Relaxed structures: amorphous Pb25La7Te68 oxide

A learned potential made each cell by melting and quenching, and DFT then relaxed it at 0 K.

A cell of the glass, with its volume free (La4O63Pb9Te24), relaxed in r2SCAN+rVV10:
100
Lattice="12.0159 0 0 0 12.0159 0 0 0 12.0159" pbc="T T T"
O 6.573 0.671 0.096
O 6.158 8.419 0.069
Pb 6.955 3.468 0.18
O 3.833 0.497 0.326
Pb 1.415 3.881 0.304
O 11.339 5.593 0.403
O 8.222 10.33 0.434
O 11.34 1.082 0.586
O 9.161 3.862 0.643
O 10.416 8.034 1.154
O 5.125 10.424 1.372
Te 8.808 0.03 1.595
Te 5.439 0.314 1.556
O 3.544 3.908 1.557
Te 10.169 4.898 1.855
O 0.985 11.121 1.856
Te 6.487 9.126 2.013
O 6.718 2.791 2.31
O 11.442 3.669 2.438
O 5.695 7.401 2.392
O 10.022 11.023 2.607
O 7.232 11.678 2.608
Te 3.44 5.353 2.75
O 1.603 5.644 2.668
La 11.736 1.063 2.962
O 9.219 1.487 2.957
Pb 11.481 9.232 2.973
O 1.711 2.227 3.455
Pb 2.833 10.144 3.515
O 3.67 0.148 3.731
Te 3.557 2.058 3.707
O 5.442 9.417 3.82
Te 7.669 2.483 3.884
O 8.936 3.93 3.908
O 7.804 8.37 4.211
O 3.233 4.313 4.349
O 10.974 6.234 4.375
O 3.674 7.468 4.54
Te 5.598 7.604 4.508
O 0.633 11.319 4.494
La 0.652 4.387 4.667
O 6.62 4.07 4.815
O 10.306 9.231 4.954
O 11.374 2.331 5.077
Te 8.529 9.836 5.138
Te 8.06 5.107 5.505
O 0.703 8.048 5.53
O 3.624 1.97 5.61
Te 11.112 7.179 5.985
O 2.633 10.196 5.95
Te 0.745 10.919 6.323
Te 10.167 1.743 6.372
O 5.383 8.37 6.383
Pb 2.801 7.99 6.532
O 10.893 0.006 6.629
O 6.105 1.939 6.728
O 1.87 3.7 6.696
O 8.924 3.958 6.697
O 6.436 10.961 6.72
Te 3.729 3.619 6.83
O 11.944 5.663 6.825
O 8.298 9.032 6.83
O 6.731 5.63 6.975
O 1.648 0.341 7.118
La 4.263 0.091 7.168
Te 6.351 9.38 7.697
O 10.985 2.58 7.829
Te 7.12 1.903 8.247
O 3.61 2.308 8.204
O 4.6 10.016 8.328
O 3.667 5.159 8.417
La 1.159 2.08 8.728
Pb 10.711 4.807 8.741
Te 6.451 5.532 8.843
O 6.492 3.592 9.123
O 6.014 0.729 9.152
O 1.042 4.549 9.368
Te 2.276 5.938 9.408
O 8.193 5.854 9.412
Pb 10.544 10.19 9.434
O 3.281 0.042 9.616
Pb 2.885 9.54 9.656
O 11.507 0.379 9.894
O 8.797 11.646 10.033
O 4.297 7.752 10.145
O 8.384 9.053 10.111
O 10.802 7.448 10.422
O 11.536 3.022 10.535
Te 4.007 1.441 10.647
Te 7.425 10.585 10.747
O 2.311 2.218 10.857
Te 10.494 1.557 10.987
O 2.809 5.585 11.175
O 5.925 5.758 11.429
Pb 8.502 7.177 11.357
O 11.825 9.857 11.514
Te 4.691 7.1 11.868
O 2.538 9.729 11.946
Te 11.78 7.536 12.006
Te 1.225 11.085 12.013

A cell of the glass, with its volume free (La4O65Pb9Te25), relaxed in r2SCAN+rVV10:
103
Lattice="12.0515 0 0 0 12.0515 0 0 0 12.0515" pbc="T T T"
O 0.137 7.631 0.334
La 7.657 1.909 0.468
O 3.384 4.404 0.455
O 6.058 3.656 0.643
O 9.063 11.615 0.685
O 9.437 6.385 0.825
O 5.221 7.944 0.819
O 1.647 11.985 0.765
Pb 5.747 10.781 0.959
Pb 3.191 1.833 1.071
Te 11.111 6.181 1.555
O 1.203 3.09 1.698
O 9.998 2.078 1.793
Te 2.247 9.746 1.929
La 11.201 11.81 1.864
O 6.852 6.051 2.052
O 6.39 0.906 2.246
Pb 2.435 5.565 2.199
O 7.397 8.609 2.156
O 7.951 3.584 2.528
Te 5.739 7.589 2.577
O 10.607 4.61 2.752
O 4.536 5.869 2.82
O 3.588 10.769 2.767
Te 6.068 4.479 2.999
O 11.033 7.423 2.958
O 2.52 8.172 2.959
O 0.771 10.22 3.007
O 1.845 1.101 3.213
Te 9.604 3.125 3.323
O 9.739 10.361 3.438
Te 1.058 2.75 3.656
O 2.576 3.846 3.853
Pb 8.853 8.241 3.966
Te 6.406 0.356 4.063
O 10.958 0.585 4.124
O 8.313 0.694 4.133
O 6.598 5.307 4.579
La 0.681 8.13 4.603
O 5.756 2.053 4.651
Pb 2.917 11.937 4.815
Te 9.647 11.509 4.926
O 0.293 5.533 5.33
O 2.61 6.756 5.321
O 7.75 10.191 5.25
O 9.522 5.04 5.504
O 2.615 9.494 5.643
O 1.503 1.979 5.739
Te 4.225 8.479 5.705
O 10.607 9.014 5.731
O 5.07 10.156 6.131
Te 2.435 5.148 6.242
O 0.921 11.385 6.158
O 6.625 0.385 6.353
Pb 7.521 5.402 6.619
Te 0.04 1.319 6.744
Te 11.004 5.12 6.655
O 6.685 8.084 6.674
Te 5.713 1.973 6.795
O 11.353 3.257 6.769
O 7.197 3.088 6.891
Te 6.949 9.926 6.957
O 4.196 5.391 7.075
O 0.709 8.512 7.097
O 3.863 8.046 7.547
Te 10.563 8.869 7.612
Te 1.464 10.171 7.589
O 1.374 5.716 7.795
O 8.963 9.877 7.816
O 11.618 10.418 8.262
O 0.823 1.269 8.41
O 9.277 4.449 8.395
Te 4.9 6.697 8.511
Pb 8.619 1.974 8.616
O 6.229 1.517 8.742
Pb 2.753 2.748 9.101
O 3.681 0.564 9.305
O 11.356 6.413 9.588
Te 1.156 6.098 9.69
O 3.573 6.097 9.671
Te 5.383 0.029 9.797
O 5.106 8.264 9.841
O 2.139 9.103 9.803
O 1.104 4.302 10.164
Te 9.31 4.915 10.21
O 7.825 6.05 10.211
O 4.688 3.357 10.292
O 8.011 0.54 10.456
O 8.449 3.242 10.61
Te 3.545 8.63 10.94
Te 1.067 0.083 11.018
Te 11.592 8.738 10.988
Te 8.952 11.023 10.956
O 1.845 1.89 11.099
O 7.369 10.022 11.243
O 9.746 8.715 11.338
O 4.139 10.377 11.314
O 11.477 0.888 11.523
Te 4.975 4.681 11.527
O 5.527 0.696 11.566
Pb 11.911 3.153 11.904
La 7.693 7.697 11.928
O 11.866 10.354 11.927
